Relaxed structures from a DFT study of the step Si-H* + Si(nPr)(OMe)3 → Si-Si(nPr)(OMe)2* + MeOH on Si(100)-(2×1), with one H on each dimer atom

They can include metastable forms, forms that only their symmetry keeps from distorting, and reference structures, such as a clean host or a free molecule. Many lattices were held, and may come from another functional. Learned potentials proposed many of the starting structures, and made any amorphous part.

A slab (5 C, 36 H, 2 O and 57 Si atoms), relaxed in r2SCAN+rVV10 with the first 32 atoms held:
100
Lattice="10.8715 0 0 0 10.8715 0 0 0 24" pbc="T T F"
H 0.806 0.806 4.755
H 6.239 0.804 4.75
H 1.912 1.912 4.755
H 7.35 1.914 4.75
H 3.524 3.524 4.755
H 8.957 3.522 4.75
H 4.63 4.63 4.755
H 10.068 4.632 4.75
H 0.804 6.239 4.75
H 6.242 6.242 4.755
H 7.348 7.348 4.755
H 1.914 7.35 4.75
H 3.522 8.957 4.75
H 8.959 8.959 4.755
H 4.632 10.068 4.75
H 10.066 10.066 4.755
Si 0 0 5.678
Si 5.436 0 5.678
Si 2.718 2.718 5.678
Si 8.154 2.718 5.678
Si 0 5.436 5.678
Si 5.436 5.436 5.678
Si 2.718 8.154 5.678
Si 8.154 8.154 5.678
Si 4.077 1.359 7.037
Si 9.513 1.359 7.037
Si 1.359 4.077 7.037
Si 6.795 4.077 7.037
Si 4.077 6.795 7.037
Si 9.513 6.795 7.037
Si 1.359 9.513 7.037
Si 6.795 9.513 7.037
Si 8.131 0.023 8.392
Si 5.461 2.692 8.391
Si 10.849 2.74 8.392
Si 8.178 5.41 8.391
Si 2.695 5.46 8.391
Si 0.022 8.132 8.392
Si 5.411 8.178 8.392
Si 2.743 10.848 8.392
Si 1.361 1.357 9.663
Si 4.08 4.077 9.659
Si 6.795 6.793 9.659
Si 9.514 9.515 9.667
Si 6.796 1.357 9.834
Si 9.51 4.072 9.831
Si 1.36 6.799 9.829
Si 4.077 9.514 9.835
Si 10.87 0.005 10.982
Si 2.721 2.719 10.971
Si 5.439 5.433 10.973
Si 8.151 8.152 10.973
Si 8.155 2.711 11.238
Si 0 5.436 11.22
Si 2.716 8.158 11.235
Si 5.439 10.87 11.237
Si 9.584 1.272 12.48
Si 4.002 1.442 12.469
Si 1.434 4.002 12.455
Si 6.72 4.149 12.469
Si 4.155 6.717 12.461
Si 9.436 6.869 12.458
Si 6.877 9.43 12.473
Si 1.278 9.595 12.477
Si 2.206 0.524 13.682
Si 0.499 2.225 13.681
Si 4.924 3.239 13.684
Si 3.218 4.933 13.674
Si 7.652 5.937 13.677
Si 5.948 7.632 13.682
Si 10.351 8.659 13.681
Si 8.647 10.367 13.72
H 5.44 10.772 14.813
H 2.591 0.155 15.078
H 0.139 2.63 15.071
H 5.289 2.889 15.087
H 2.84 5.311 15.069
H 8.036 5.572 15.074
H 5.575 7.973 15.085
H 10.736 8.256 15.068
O 8.033 1.774 15.795
Si 8.107 0.131 15.92
H 0.189 10.714 15.879
C 5.416 10.733 15.912
H 4.691 9.975 16.213
H 5.085 0.84 16.278
O 6.679 10.389 16.457
H 7.52 3.595 16.574
C 10.778 0.039 16.922
C 7.789 2.599 16.93
H 10.811 1.13 17.029
H 9.332 9.315 17.161
C 9.354 10.413 17.171
H 6.968 2.209 17.542
H 8.688 2.677 17.553
H 1.941 10.654 17.648
H 0.959 9.184 17.698
C 0.936 10.268 17.841
H 9.012 10.706 18.173
H 0.697 10.459 18.891

A slab (5 C, 36 H, 2 O and 57 Si atoms), relaxed in rev-vdW-DF2 with the first 32 atoms held:
100
Lattice="10.8715 0 0 0 10.8715 0 0 0 24" pbc="T T F"
H 0.806 0.806 4.755
H 6.239 0.804 4.75
H 1.912 1.912 4.755
H 7.35 1.914 4.75
H 3.524 3.524 4.755
H 8.957 3.522 4.75
H 4.63 4.63 4.755
H 10.068 4.632 4.75
H 0.804 6.239 4.75
H 6.242 6.242 4.755
H 7.348 7.348 4.755
H 1.914 7.35 4.75
H 3.522 8.957 4.75
H 8.959 8.959 4.755
H 4.632 10.068 4.75
H 10.066 10.066 4.755
Si 0 0 5.678
Si 5.436 0 5.678
Si 2.718 2.718 5.678
Si 8.154 2.718 5.678
Si 0 5.436 5.678
Si 5.436 5.436 5.678
Si 2.718 8.154 5.678
Si 8.154 8.154 5.678
Si 4.077 1.359 7.037
Si 9.513 1.359 7.037
Si 1.359 4.077 7.037
Si 6.795 4.077 7.037
Si 4.077 6.795 7.037
Si 9.513 6.795 7.037
Si 1.359 9.513 7.037
Si 6.795 9.513 7.037
Si 8.13 0.023 8.404
Si 5.46 2.693 8.403
Si 10.849 2.74 8.404
Si 8.176 5.411 8.402
Si 2.695 5.46 8.402
Si 0.02 8.134 8.404
Si 5.411 8.178 8.404
Si 2.741 10.849 8.403
Si 1.359 1.357 9.688
Si 4.079 4.077 9.682
Si 6.793 6.794 9.684
Si 9.511 9.515 9.692
Si 1.36 6.799 9.847
Si 6.794 1.357 9.853
Si 9.508 4.072 9.85
Si 4.076 9.515 9.854
Si 10.867 0.006 11.018
Si 2.72 2.72 11.005
Si 5.437 5.433 11.009
Si 8.147 8.154 11.009
Si 10.87 5.437 11.246
Si 8.153 2.71 11.265
Si 2.715 8.159 11.261
Si 5.437 10.87 11.268
Si 9.577 1.273 12.525
Si 4.001 1.441 12.512
Si 1.428 4.004 12.494
Si 6.719 4.146 12.511
Si 4.151 6.72 12.502
Si 9.437 6.868 12.497
Si 6.872 9.432 12.52
Si 1.278 9.592 12.519
Si 2.203 0.524 13.733
Si 0.491 2.231 13.734
Si 4.921 3.24 13.737
Si 3.209 4.94 13.726
Si 7.656 5.933 13.728
Si 5.943 7.631 13.737
Si 10.352 8.654 13.734
Si 8.641 10.37 13.779
H 5.407 10.795 14.897
H 2.592 0.149 15.138
H 0.132 2.646 15.135
H 2.822 5.325 15.13
H 8.049 5.563 15.135
H 10.743 8.236 15.129
H 5.289 2.885 15.151
H 5.561 7.97 15.151
O 8.05 1.794 15.858
H 0.183 10.714 15.933
Si 8.103 0.136 15.993
C 5.386 10.738 16.005
H 4.666 9.958 16.297
H 5.039 0.841 16.39
O 6.66 10.4 16.544
H 7.61 3.657 16.614
C 10.785 0.015 16.993
C 7.843 2.648 16.988
H 10.836 1.11 17.132
H 9.321 9.29 17.223
C 9.355 10.396 17.248
H 7.004 2.299 17.615
H 8.755 2.703 17.611
H 0.959 9.113 17.703
H 1.968 10.582 17.679
C 0.953 10.202 17.879
H 9.016 10.684 18.261
H 0.733 10.366 18.948

A slab (5 C, 36 H, 2 O and 57 Si atoms), relaxed in PBEsol with the first 32 atoms held:
100
Lattice="10.8715 0 0 0 10.8715 0 0 0 24" pbc="T T F"
H 0.806 0.806 4.755
H 6.239 0.804 4.75
H 1.912 1.912 4.755
H 7.35 1.914 4.75
H 3.524 3.524 4.755
H 8.957 3.522 4.75
H 4.63 4.63 4.755
H 10.068 4.632 4.75
H 0.804 6.239 4.75
H 6.242 6.242 4.755
H 7.348 7.348 4.755
H 1.914 7.35 4.75
H 3.522 8.957 4.75
H 8.959 8.959 4.755
H 4.632 10.068 4.75
H 10.066 10.066 4.755
Si 0 0 5.678
Si 5.436 0 5.678
Si 2.718 2.718 5.678
Si 8.154 2.718 5.678
Si 0 5.436 5.678
Si 5.436 5.436 5.678
Si 2.718 8.154 5.678
Si 8.154 8.154 5.678
Si 4.077 1.359 7.037
Si 9.513 1.359 7.037
Si 1.359 4.077 7.037
Si 6.795 4.077 7.037
Si 4.077 6.795 7.037
Si 9.513 6.795 7.037
Si 1.359 9.513 7.037
Si 6.795 9.513 7.037
Si 8.13 0.024 8.391
Si 5.462 2.691 8.39
Si 10.848 2.742 8.392
Si 8.178 5.41 8.391
Si 2.693 5.461 8.39
Si 0.023 8.131 8.391
Si 5.41 8.18 8.391
Si 2.744 10.847 8.392
Si 1.358 1.357 9.663
Si 4.077 4.075 9.655
Si 6.795 6.797 9.659
Si 9.512 9.513 9.665
Si 6.796 1.357 9.832
Si 9.51 4.073 9.831
Si 1.359 6.798 9.829
Si 4.077 9.514 9.835
Si 10.866 0.005 10.982
Si 2.72 2.718 10.971
Si 5.436 5.434 10.968
Si 8.149 8.156 10.979
Si 8.156 2.711 11.233
Si -0.001 5.437 11.221
Si 2.714 8.158 11.231
Si 5.441 10.87 11.234
Si 9.581 1.273 12.479
Si 4.004 1.439 12.465
Si 1.432 4.001 12.455
Si 6.718 4.15 12.457
Si 4.153 6.718 12.455
Si 9.436 6.87 12.458
Si 6.877 9.436 12.479
Si 1.276 9.592 12.471
Si 2.205 0.521 13.672
Si 0.504 2.216 13.676
Si 4.921 3.241 13.671
Si 3.221 4.931 13.666
Si 7.645 5.939 13.667
Si 5.947 7.63 13.674
Si 10.344 8.667 13.676
Si 8.648 10.374 13.73
H 5.475 10.681 14.794
H 2.589 0.151 15.083
H 0.147 2.607 15.085
H 5.293 2.89 15.088
H 2.847 5.307 15.076
H 8.019 5.564 15.079
H 5.572 7.971 15.091
H 10.732 8.262 15.077
O 8.096 1.766 15.857
H 0.23 10.635 15.922
C 5.445 10.729 15.905
Si 8.136 0.111 15.956
H 5.139 0.882 16.189
H 4.68 10.016 16.255
O 6.688 10.38 16.485
H 7.687 3.618 16.644
C 7.862 2.586 16.994
C 10.8 10.847 16.97
H 10.833 1.078 17.059
H 9.345 9.242 17.164
C 9.377 10.349 17.202
H 6.975 2.254 17.567
H 8.737 2.59 17.673
H 1.965 10.591 17.718
H 0.958 9.121 17.797
C 0.944 10.219 17.911
H 9.022 10.623 18.216
H 0.698 10.439 18.965
